Relaxed crystal structures

LiGe2VO6 (P21/c), relaxed in r2SCAN:
{"group": "P2_1/c", "cell": {"a": 9.87, "b": 8.729, "c": 5.378, "beta": 107.96}, "sites": [["Li", "4e", 0.244, 0.0108, 0.2862], ["Ge", "4e", 0.0533, 0.159, 0.7328], ["Ge", "4e", 0.4541, 0.1565, 0.7133], ["V", "4e", 0.2481, 0.6578, 0.2907], ["O", "4e", 0.1117, 0.187, 0.456], ["O", "4e", 0.1348, 0.5035, 0.3938], ["O", "4e", 0.1341, 0.6669, 0.8878], ["O", "4e", 0.3594, 0.6645, 0.6852], ["O", "4e", 0.3793, 0.5214, 0.2077], ["O", "4e", 0.3838, 0.2074, 0.3803]]}

LiCrGeO4 (Imma), relaxed in r2SCAN:
{"group": "Imma", "cell": {"a": 5.759, "b": 5.819, "c": 8.256}, "sites": [["Li", "4e", 0, 0.25, 0.6182], ["Cr", "4a", 0, 0, 0], ["Ge", "4c", 0.25, 0.25, 0.25], ["O", "8h", 0, 0.0289, 0.2415], ["O", "8i", 0.2321, 0.25, 0.023]]}

LiCrGeO4 (P4122), relaxed in r2SCAN:
{"group": "P4_122", "cell": {"a": 5.817, "c": 8.155}, "sites": [["Li", "4c", 0.2488, 0.2488, 0.375], ["Cr", "4a", 0, 0.2504, 0], ["Ge", "4b", 0.5, 0.2511, 0], ["O", "8d", 0.9672, 0.7389, 0.2566], ["O", "8d", 0.5218, 0.2598, 0.2342]]}

NaGe2VO6 (C2/c), relaxed in r2SCAN:
{"group": "C2/c", "cell": {"a": 9.982, "b": 8.78, "c": 5.466, "beta": 105.37}, "sites": [["Na", "4e", 0, 0.1905, 0.25], ["Ge", "8f", 0.2122, 0.0969, 0.7682], ["V", "4e", 0, 0.5911, 0.25], ["O", "8f", 0.1068, 0.4143, 0.1353], ["O", "8f", 0.1346, 0.2707, 0.6729], ["O", "8f", 0.1405, 0.0236, 1.0058]]}

Ca3Ge3V2O12 (Ia-3d), relaxed in r2SCAN:
{"group": "Ia-3d", "cell": {"a": 12.333}, "sites": [["Ca", "24c", 0.125, 0, 0.25], ["Ge", "24d", 0.375, 0, 0.25], ["V", "16a", 0, 0, 0], ["O", "96h", 0.0339, 0.051, 0.652]]}
